Relaxed point defects in TeSeMg2 (I-42d)

Each is one defect in a periodic cell, named by the atoms that it adds and removes. Nearby atoms may have rearranged, and its site needn't be the most stable one. Unless it was free, the lattice is the bulk crystal's, which may come from another functional.

Sb in place of one Te atom (Mg24SbSe12Te11, charge +1), loosely relaxed in r2SCAN+rVV10:
48
Lattice="3.095 -9.285 -6.1576 3.095 9.285 -6.1576 9.285 -3.095 6.1576" pbc="T T T"
Te 6.281 -2.412 -9.793
Mg 7.779 -1.151 -7.737
Mg 4.599 1.48 -7.721
Mg 4.43 -5.034 -7.514
Te 9.204 -3.028 -6.254
Se 6.222 -6.2 -6.189
Te 3.171 -3.026 -6.232
Se 6.141 0.083 -6.194
Se 12.444 -0.02 -6.09
Sb 3.33 8.85 -5.838
Mg 13.206 -4.408 -4.814
Mg 7.6 -4.624 -4.654
Mg 4.785 4.737 -4.724
Mg 4.947 -7.793 -4.557
Mg 4.883 -1.515 -4.618
Mg 10.818 -1.399 -4.627
Mg 7.478 1.656 -4.647
Te 3.184 -6.21 -3.103
Te 9.333 -6.159 -3.108
Se 6.248 -3.089 -3.118
Se 12.203 -2.906 -3.061
Te 3.08 -0.071 -3.064
Te 9.153 0.115 -3.068
Se 6.017 3.152 -3.116
Se 6.405 -9.25 -3.034
Te 9.33 6.051 -2.999
Mg 4.789 -4.536 -1.582
Mg 4.636 1.643 -1.555
Mg 10.8 1.77 -1.563
Mg 7.601 4.418 -1.565
Mg 7.879 -7.866 -1.488
Mg 10.796 -4.424 -1.547
Mg 1.678 -1.926 -1.54
Mg 7.746 -1.715 -1.534
Mg 10.735 -10.832 -1.392
Te 6.259 -6.227 0.022
Se 3.291 -3.199 -0.008
Se 9.272 -3.095 0.019
Te 6.176 -0.044 0.016
Te 12.301 0.057 0.03
Se 9.116 3.013 -0.027
Mg 10.783 -7.737 1.526
Mg 7.977 -4.693 1.557
Mg 4.554 -1.623 1.594
Mg 10.683 -1.607 1.558
Mg 7.876 1.432 1.604
Se 9.352 -6.265 3.052
Se 9.227 -0.184 3.189

Sb in place of one Te atom (Mg24SbSe12Te11, charge +3), loosely relaxed in r2SCAN+rVV10:
48
Lattice="3.095 -9.285 -6.1576 3.095 9.285 -6.1576 9.285 -3.095 6.1576" pbc="T T T"
Te 5.997 2.446 -9.619
Te 6.176 -2.845 -9.456
Se 9.304 -0.122 -9.279
Mg 4.752 -4.621 -7.824
Mg 7.665 -1.363 -7.685
Mg 4.48 1.09 -7.6
Se 6.291 -6.064 -6.305
Te 9.268 -3.065 -6.214
Te 3.199 3.08 -6.238
Te 3.105 -3.208 -6.089
Se 6.16 -0.06 -6.089
Te 9.404 2.91 -6.053
Se 6.307 6.088 -6.129
Se 12.369 -0.215 -6.017
Sb 14.389 -2.065 -5.8
Mg 7.68 -4.641 -4.649
Mg 4.783 -1.581 -4.552
Mg 7.476 1.529 -4.568
Mg 4.758 4.649 -4.613
Mg 5.385 -7.492 -4.504
Mg 13.39 -4.558 -4.522
Mg 10.77 -1.654 -4.424
Te 9.277 -6.375 -3.114
Se 6.212 -3.183 -3.098
Te 3.063 0.061 -3.053
Se 6.196 3.182 -3.105
Te 9.214 0.056 -3.009
Se 12.445 3.018 -3.029
Se 12.047 -3.211 -2.864
Mg 10.83 -10.059 -2.103
Mg 1.963 -2.057 -1.83
Mg 7.704 -8.029 -1.606
Mg 7.748 -1.75 -1.555
Mg 4.737 1.735 -1.578
Mg 7.732 4.559 -1.593
Mg 10.852 1.681 -1.496
Mg 10.644 -4.694 -1.369
Mg 5.068 -4.373 -1.224
Se 9.311 3.205 -0.135
Se 9.204 -3.144 0.041
Te 6.183 -0.038 -0.036
Mg 7.95 1.618 1.296
Mg 10.713 -1.568 1.384
Mg 10.666 -7.792 1.566
Mg 7.97 -4.667 1.643
Mg 4.597 -1.611 1.553
Se 9.546 0.259 2.769
Te 6.372 -3.012 3.195

Sb in place of one Te atom (Mg24SbSe12Te11, charge +2, atomic moments summing to 0.5 μB), loosely relaxed in r2SCAN+rVV10:
48
Lattice="3.095 -9.285 -6.1576 3.095 9.285 -6.1576 9.285 -3.095 6.1576" pbc="T T T"
Te 6.016 2.574 -9.548
Te 6.193 -2.994 -9.342
Mg 4.675 -4.71 -7.767
Mg 7.701 -1.363 -7.709
Mg 4.482 1.165 -7.611
Se 6.332 -6.023 -6.289
Te 9.301 -3.044 -6.214
Se 12.301 -0.029 -6.17
Te 3.131 3.088 -6.19
Se 6.237 6.129 -6.168
Te 3.086 -3.153 -6.098
Se 6.165 -0.041 -6.128
Te 9.293 2.995 -6.148
Sb 15.062 -2.413 -5.55
Mg 5.298 -7.648 -4.731
Mg 7.66 -4.569 -4.636
Mg 10.938 -1.572 -4.576
Mg 4.766 -1.534 -4.587
Mg 7.524 1.513 -4.596
Mg 4.789 4.622 -4.613
Mg 13.535 -4.613 -4.473
Se 6.213 -9.378 -3.148
Te 9.245 -6.259 -3.119
Se 6.185 -3.102 -3.109
Te 9.27 0.019 -3.067
Te 3.057 0.092 -3.05
Se 12.398 3.034 -3.065
Se 6.238 3.149 -3.11
Se 12.123 -3.165 -2.943
Mg 10.786 -10.345 -1.752
Mg 1.848 -1.974 -1.817
Mg 7.696 -7.957 -1.61
Mg 7.752 -1.719 -1.563
Mg 4.743 1.766 -1.574
Mg 10.818 1.692 -1.508
Mg 7.754 4.515 -1.545
Mg 10.685 -4.612 -1.434
Mg 4.895 -4.39 -1.389
Se 9.217 -3.12 0.022
Te 6.191 -0.012 -0.031
Se 9.311 3.155 -0.036
Mg 7.912 1.594 1.44
Mg 10.599 -7.788 1.48
Mg 7.916 -4.687 1.549
Mg 4.588 -1.612 1.542
Mg 10.636 -1.537 1.456
Se 9.371 0.117 2.962
Te 6.323 -3.093 3.145

Sb in place of one Te atom (Mg64SbSe32Te31, charge -1), relaxed in r2SCAN+rVV10:
128
Lattice="0 -12.38 -12.3151 -12.38 0 -12.3151 12.38 0 -12.3151" pbc="T T T"
Se 3.106 -12.371 -33.843
Mg -1.542 -11.009 -32.355
Te -3.094 -9.294 -30.792
Mg -4.816 -10.833 -29.251
Mg 1.375 -10.837 -29.256
Mg -1.387 -7.739 -29.251
Se -0.003 -9.289 -27.711
Se 6.183 -9.283 -27.709
Te -3.096 -6.189 -27.703
Mg -7.76 -10.673 -26.175
Mg -1.553 -10.665 -26.174
Mg 4.648 -10.666 -26.164
Mg -4.648 -7.909 -26.175
Mg 1.542 -7.905 -26.169
Mg -1.549 -4.438 -26.171
Te 6.194 -12.379 -24.624
Se -9.265 -9.278 -24.622
Se -3.1 -9.29 -24.632
Se 3.092 -9.286 -24.63
Te -0.009 -6.186 -24.639
Se 3.101 -3.119 -24.638
Mg -10.707 -10.895 -23.148
Mg -4.483 -10.841 -23.095
Mg 1.717 -10.833 -23.088
Mg 7.946 -10.843 -23.092
Mg -7.91 -7.741 -23.095
Mg -1.72 -7.733 -23.098
Mg 4.474 -7.738 -23.087
Mg -4.474 -4.643 -23.097
Mg 1.707 -4.628 -23.09
Mg -1.682 -1.499 -23.145
Te -6.19 -9.287 -21.55
Te -0.005 -9.286 -21.554
Te 6.196 -9.294 -21.561
Se -3.101 -6.195 -21.553
Se 3.091 -6.193 -21.553
Se 9.283 -6.195 -21.552
Te -12.364 -9.275 -21.538
Te -0.022 -3.118 -21.539
Se -3.114 -0.018 -21.525
Mg -7.742 -11.004 -20.01
Mg -1.549 -11.005 -20.006
Mg 4.645 -10.999 -20.013
Mg -10.836 -7.568 -20.012
Mg -4.647 -7.568 -20.017
Mg 1.548 -7.569 -20.011
Mg 7.736 -7.575 -20.014
Mg -7.738 -4.817 -20.016
Mg -1.549 -4.821 -20.009
Mg 4.64 -4.813 -20.016
Mg -4.647 -1.382 -20.006
Mg 1.536 -1.381 -20.041
Te -9.282 -9.281 -18.464
Te -3.103 -9.281 -18.481
Te 3.088 -9.293 -18.472
Se -6.192 -6.192 -18.472
Se 0.001 -6.194 -18.47
Se 6.187 -6.194 -18.474
Se 12.374 -6.194 -18.474
Te -9.282 -3.103 -18.48
Te -3.102 -3.104 -18.465
Te 3.089 -3.096 -18.478
Se -0.001 -0.004 -18.475
Se 6.184 -0.005 -18.478
Mg -4.824 -10.833 -16.942
Mg 1.373 -10.843 -16.907
Mg -7.569 -7.736 -16.93
Mg -1.38 -7.739 -16.938
Mg 4.806 -7.742 -16.934
Mg -11.008 -4.647 -16.942
Mg -4.815 -4.648 -16.928
Mg 1.383 -4.649 -16.934
Mg 7.568 -4.645 -16.935
Mg -1.378 -1.55 -16.94
Mg 4.811 -1.554 -16.938
Mg -7.567 -1.549 -16.936
Te -3.122 -12.364 -15.413
Se -0.014 -9.271 -15.419
Se 6.186 -9.29 -15.395
Te -9.287 -6.193 -15.397
Te -3.101 -6.193 -15.392
Te 3.089 -6.2 -15.385
Se -6.19 -3.102 -15.394
Se -0.001 -3.099 -15.394
Se 6.188 -3.097 -15.396
Te -9.272 -0.022 -15.408
Te -3.1 -0.008 -15.392
Te 3.095 -0.001 -15.393
Mg 1.543 -7.953 -13.852
Mg -7.742 -4.474 -13.851
Mg -1.544 -4.485 -13.851
Mg 4.643 -4.478 -13.86
Mg 1.548 -1.721 -13.857
Mg 7.753 -1.713 -13.86
Mg -1.5 -10.707 -13.808
Mg -4.644 -7.914 -13.849
Mg -10.893 -1.686 -13.808
Mg -4.652 -1.723 -13.849
Se -3.109 -9.271 -12.322
Te -6.192 -6.192 -12.317
Te 0.004 -6.205 -12.318
Te 6.188 -6.192 -12.315
Se -3.094 -3.101 -12.314
Se 3.095 -3.097 -12.316
Se 9.26 -3.11 -12.313
Te -6.202 -0.01 -12.312
Te -0.001 -0.001 -12.316
Sb 12.373 -0.006 -12.321
Mg -1.715 -7.764 -10.772
Mg 1.715 -4.653 -10.782
Mg -4.477 -4.648 -10.772
Mg -1.72 -1.551 -10.775
Mg -7.953 -1.547 -10.78
Mg 4.476 -1.546 -10.777
Se 3.097 -6.19 -9.237
Te -6.2 -3.093 -9.247
Te 0.001 -3.098 -9.24
Te 6.184 -3.102 -9.235
Se -3.098 -0.003 -9.236
Se 3.092 -0.003 -9.234
Mg -1.553 -4.817 -7.697
Mg -4.651 -1.386 -7.7
Mg 1.543 -1.379 -7.689
Te -3.098 -3.096 -6.161
Se -0.005 -0.003 -6.154
Se 6.188 -0.001 -6.159
Mg -1.385 -1.543 -4.593
Se 0.004 -3.117 -3.108

Sb in place of one Te atom (Mg64SbSe32Te31, atomic moments summing to 0.4 μB), relaxed in r2SCAN+rVV10:
128
Lattice="0 -12.38 -12.3151 -12.38 0 -12.3151 12.38 0 -12.3151" pbc="T T T"
Mg -1.536 -11.012 -32.368
Se 0.003 -12.372 -30.806
Mg -4.799 -10.831 -29.263
Mg 1.38 -10.828 -29.264
Mg -1.369 -7.75 -29.263
Te -3.087 -12.378 -27.719
Te 3.095 -12.374 -27.721
Se 0.008 -9.286 -27.713
Te -3.087 -6.205 -27.729
Se 0.032 -3.132 -27.697
Mg -7.724 -10.657 -26.19
Mg -1.543 -10.66 -26.175
Mg 4.643 -10.659 -26.176
Mg -4.636 -7.913 -26.178
Mg 1.556 -7.913 -26.171
Mg -1.542 -4.494 -26.177
Te -6.182 -12.366 -24.637
Te 0.003 -12.377 -24.63
Se -3.088 -9.283 -24.633
Se 3.101 -9.286 -24.626
Se 9.246 -9.234 -24.579
Te 0.013 -6.198 -24.625
Te 6.22 -6.21 -24.615
Se 3.198 -3.177 -24.596
Sb 0.067 -0.067 -24.625
Mg -10.589 -10.771 -23.189
Mg -1.84 -1.559 -23.205
Mg -4.463 -10.829 -23.092
Mg 1.721 -10.832 -23.086
Mg 7.877 -10.818 -23.077
Mg -7.88 -7.711 -23.079
Mg -1.71 -7.741 -23.09
Mg 4.466 -7.731 -23.084
Mg -4.494 -4.67 -23.075
Mg 1.725 -4.648 -23.084
Se -9.26 -12.344 -21.586
Te -0.012 -3.028 -21.626
Se -3.086 -12.374 -21.547
Te -6.165 -9.269 -21.548
Te 0.003 -9.288 -21.541
Te 6.168 -9.277 -21.527
Se -9.279 -6.182 -21.546
Se -3.078 -6.189 -21.548
Se 3.088 -6.191 -21.532
Te -6.196 -3.099 -21.543
Mg -1.52 -4.772 -20.052
Mg 1.549 -1.331 -20.064
Mg -7.714 -10.999 -20.019
Mg -1.537 -11.009 -19.999
Mg 4.631 -11.004 -19.995
Mg -10.826 -7.583 -20.028
Mg -4.611 -7.57 -19.994
Mg 1.551 -7.577 -19.997
Mg 7.742 -7.562 -20.009
Mg -7.736 -4.814 -19.995
Mg 4.646 -4.803 -20.013
Mg -4.646 -1.372 -20.016
Se -6.164 -12.369 -18.461
Te -9.272 -9.29 -18.485
Te -3.074 -9.295 -18.453
Te 9.303 -9.297 -18.502
Se -12.367 -6.205 -18.482
Se -6.175 -6.193 -18.472
Se 0 -6.168 -18.491
Se 6.192 -6.183 -18.475
Te -9.279 -3.094 -18.457
Te -3.076 -3.082 -18.496
Te 3.076 -3.065 -18.519
Se -6.193 -0.003 -18.465
Te 3.081 -9.298 -18.438
Mg -4.787 -4.634 -16.955
Mg 1.375 -4.612 -16.96
Mg 4.803 -1.538 -16.959
Mg -4.767 -10.851 -16.903
Mg 1.37 -10.845 -16.888
Mg -7.547 -7.756 -16.945
Mg -1.357 -7.733 -16.929
Mg 4.816 -7.732 -16.937
Mg -10.986 -4.666 -16.938
Mg 7.574 -4.641 -16.937
Mg -7.568 -1.545 -16.917
Mg -1.37 -1.537 -16.948
Se -6.172 -9.296 -15.394
Se -0.008 -9.285 -15.353
Se 6.203 -9.285 -15.414
Te -9.261 -6.209 -15.397
Te -3.08 -6.179 -15.4
Te 3.093 -6.155 -15.427
Se -6.166 -3.099 -15.404
Se 0 -3.083 -15.402
Se 6.179 -3.085 -15.423
Te -9.298 -0.027 -15.352
Te -3.035 -12.377 -15.33
Mg -4.636 -7.896 -13.87
Mg 1.559 -7.869 -13.871
Mg -7.679 -4.516 -13.87
Mg -1.545 -4.456 -13.855
Mg 4.645 -4.459 -13.864
Mg -4.637 -1.71 -13.856
Mg 1.551 -1.712 -13.861
Mg 7.721 -1.722 -13.876
Mg -10.754 -1.848 -13.789
Mg -1.56 -10.603 -13.727
Se 3.158 -9.21 -12.36
Se 9.218 -3.164 -12.359
Te 0.004 -6.174 -12.313
Te 6.193 -6.188 -12.329
Se -3.093 -3.085 -12.312
Se 3.098 -3.088 -12.318
Te 6.19 0.001 -12.323
Mg -1.704 -7.717 -10.751
Mg -4.459 -4.636 -10.767
Mg 1.725 -4.631 -10.77
Mg -7.88 -1.543 -10.77
Mg -1.712 -1.544 -10.77
Mg 4.473 -1.545 -10.773
Te 0.025 -9.302 -9.276
Se 9.269 -0.002 -9.26
Se -3.084 -6.175 -9.215
Te -6.166 -3.084 -9.216
Te 0.008 -3.086 -9.223
Se 3.095 -0.001 -9.23
Mg -1.536 -4.801 -7.678
Mg -4.619 -1.371 -7.681
Mg 1.554 -1.374 -7.68
Te -3.073 -3.078 -6.126
Se 0.008 0 -6.138
Mg -1.338 -1.555 -4.58
